Relaxed structures from a DFT study of CCHCHCHC adsorbed on Ru(0001)

They can include metastable forms and reference structures, such as a clean host or a free molecule. Learned potentials proposed many of the starting structures, and made any amorphous part.

A slab (C5H3Ru64), relaxed in rev-vdW-DF2 with the first 32 atoms held:
72
Lattice="10.8425 0 0 -5.4212 9.3898 0 0 0 22.5" pbc="T T F"
Ru 0 1.565 6
Ru 2.711 1.565 6
Ru 5.421 1.565 6
Ru 8.132 1.565 6
Ru -1.355 3.912 6
Ru 1.355 3.912 6
Ru 4.066 3.912 6
Ru 6.777 3.912 6
Ru -2.711 6.26 6
Ru 0 6.26 6
Ru 2.711 6.26 6
Ru 5.421 6.26 6
Ru -4.066 8.607 6
Ru -1.355 8.607 6
Ru 1.355 8.607 6
Ru 4.066 8.607 6
Ru 1.355 0.783 8.138
Ru 4.066 0.783 8.138
Ru 6.777 0.783 8.138
Ru 9.487 0.783 8.138
Ru 0 3.13 8.138
Ru 2.711 3.13 8.138
Ru 5.421 3.13 8.138
Ru 8.132 3.13 8.138
Ru -1.355 5.477 8.138
Ru 1.355 5.477 8.138
Ru 4.066 5.477 8.138
Ru 6.777 5.477 8.138
Ru -2.711 7.825 8.138
Ru 0 7.825 8.138
Ru 2.711 7.825 8.138
Ru 5.421 7.825 8.138
Ru 0.02 1.567 10.247
Ru -4.049 8.61 10.249
Ru 2.722 1.569 10.26
Ru 5.439 1.564 10.273
Ru 8.138 1.563 10.284
Ru -1.338 3.897 10.272
Ru 1.355 3.904 10.266
Ru 4.079 3.916 10.272
Ru 6.775 3.906 10.271
Ru -2.711 6.265 10.273
Ru 0.003 6.255 10.266
Ru 2.715 6.256 10.269
Ru 5.427 6.257 10.283
Ru -1.358 8.607 10.268
Ru 1.363 8.604 10.269
Ru 4.064 8.6 10.282
Ru 4.095 0.807 12.326
Ru 6.758 0.774 12.328
Ru 2.743 3.143 12.326
Ru 5.421 3.125 12.329
Ru 8.1 3.155 12.325
Ru 6.782 5.431 12.325
Ru -1.358 5.471 12.331
Ru 1.343 5.461 12.333
Ru 4.057 5.46 12.327
Ru -0.019 7.823 12.331
Ru 2.663 7.789 12.333
Ru 9.408 0.75 12.398
Ru 1.399 0.806 12.44
Ru -0.001 3.197 12.42
Ru -2.655 7.782 12.415
Ru 5.355 7.766 12.396
C 0.03 1.625 13.637
C -3.999 8.595 13.634
C 10.008 0.984 14.574
C 5.856 8.171 14.573
C 4.749 9 14.913
H 9.266 1.558 15.135
H 5.98 7.241 15.134
H 3.995 8.565 15.578

A slab (C5H3Ru64), relaxed in rev-vdW-DF2 with the first 32 atoms held:
72
Lattice="10.8425 0 0 -5.4212 9.3898 0 0 0 22.5" pbc="T T F"
Ru 0 1.565 6
Ru 2.711 1.565 6
Ru 5.421 1.565 6
Ru 8.132 1.565 6
Ru -1.355 3.912 6
Ru 1.355 3.912 6
Ru 4.066 3.912 6
Ru 6.777 3.912 6
Ru -2.711 6.26 6
Ru 0 6.26 6
Ru 2.711 6.26 6
Ru 5.421 6.26 6
Ru -4.066 8.607 6
Ru -1.355 8.607 6
Ru 1.355 8.607 6
Ru 4.066 8.607 6
Ru 1.355 0.783 8.138
Ru 4.066 0.783 8.138
Ru 6.777 0.783 8.138
Ru 9.487 0.783 8.138
Ru 0 3.13 8.138
Ru 2.711 3.13 8.138
Ru 5.421 3.13 8.138
Ru 8.132 3.13 8.138
Ru -1.355 5.477 8.138
Ru 1.355 5.477 8.138
Ru 4.066 5.477 8.138
Ru 6.777 5.477 8.138
Ru -2.711 7.825 8.138
Ru 0 7.825 8.138
Ru 2.711 7.825 8.138
Ru 5.421 7.825 8.138
Ru 5.438 1.567 10.249
Ru 4.086 3.914 10.247
Ru 0.008 1.561 10.269
Ru 2.708 1.558 10.282
Ru 8.129 1.565 10.268
Ru -1.338 3.911 10.272
Ru 1.361 3.911 10.284
Ru 6.788 3.917 10.26
Ru 2.728 6.245 10.272
Ru -2.697 6.263 10.272
Ru -0.002 6.253 10.271
Ru 5.421 6.251 10.266
Ru -4.062 8.603 10.269
Ru -1.349 8.605 10.283
Ru 1.355 8.612 10.272
Ru 4.069 8.602 10.266
Ru 1.307 0.747 12.333
Ru 9.468 0.78 12.331
Ru -0.018 3.122 12.327
Ru 8.16 3.154 12.326
Ru -1.356 5.472 12.329
Ru 1.324 5.503 12.325
Ru 6.809 5.49 12.326
Ru -2.72 7.807 12.327
Ru 0.005 7.779 12.325
Ru 2.708 7.819 12.33
Ru 5.409 7.808 12.333
Ru 4 0.724 12.396
Ru 6.832 0.74 12.415
Ru 2.631 3.097 12.397
Ru 5.464 3.153 12.439
Ru 4.065 5.543 12.421
C 5.489 1.553 13.635
C 4.094 3.971 13.638
C 4.501 1.127 14.572
C 3.229 3.328 14.572
C 3.391 1.953 14.909
H 4.626 0.197 15.134
H 2.485 3.9 15.134
H 2.634 1.516 15.569

A slab (C5H3Ru64), relaxed in rev-vdW-DF2 with the first 32 atoms held:
72
Lattice="10.8425 0 0 -5.4212 9.3898 0 0 0 22.5" pbc="T T F"
Ru 0 1.565 6
Ru 2.711 1.565 6
Ru 5.421 1.565 6
Ru 8.132 1.565 6
Ru -1.355 3.912 6
Ru 1.355 3.912 6
Ru 4.066 3.912 6
Ru 6.777 3.912 6
Ru -2.711 6.26 6
Ru 0 6.26 6
Ru 2.711 6.26 6
Ru 5.421 6.26 6
Ru -4.066 8.607 6
Ru -1.355 8.607 6
Ru 1.355 8.607 6
Ru 4.066 8.607 6
Ru 1.355 0.783 8.138
Ru 4.066 0.783 8.138
Ru 6.777 0.783 8.138
Ru 9.487 0.783 8.138
Ru 0 3.13 8.138
Ru 2.711 3.13 8.138
Ru 5.421 3.13 8.138
Ru 8.132 3.13 8.138
Ru -1.355 5.477 8.138
Ru 1.355 5.477 8.138
Ru 4.066 5.477 8.138
Ru 6.777 5.477 8.138
Ru -2.711 7.825 8.138
Ru 0 7.825 8.138
Ru 2.711 7.825 8.138
Ru 5.421 7.825 8.138
Ru 0.001 1.573 10.233
Ru -1.343 3.898 10.232
Ru -2.703 6.241 10.242
Ru -4.07 8.613 10.241
Ru 2.716 1.55 10.285
Ru 5.443 1.563 10.256
Ru 8.135 1.56 10.281
Ru 1.353 3.904 10.28
Ru 4.076 3.905 10.262
Ru 6.782 3.911 10.274
Ru -0.005 6.262 10.284
Ru 2.717 6.26 10.263
Ru 5.434 6.26 10.268
Ru -1.355 8.602 10.264
Ru 1.372 8.619 10.257
Ru 4.073 8.605 10.276
Ru 6.825 0.811 12.328
Ru 9.511 0.781 12.325
Ru 0.01 3.137 12.319
Ru 5.43 3.144 12.323
Ru 2.715 3.178 12.33
Ru 8.146 3.15 12.325
Ru 1.396 5.452 12.329
Ru 4.063 5.475 12.326
Ru 6.751 5.468 12.333
Ru 2.731 7.825 12.322
Ru 5.403 7.802 12.331
Ru 1.353 0.759 12.413
Ru 4.098 0.835 12.411
Ru -1.368 5.482 12.416
Ru 0.061 7.823 12.406
Ru -2.735 7.811 12.504
C 2.636 0.005 13.736
C -1.388 6.972 13.734
C 3.667 0.451 14.607
C -0.484 7.64 14.604
C -0.613 9.032 14.896
H 3.564 1.391 15.157
H 0.28 7.08 15.152
H 5.597 0.097 15.503
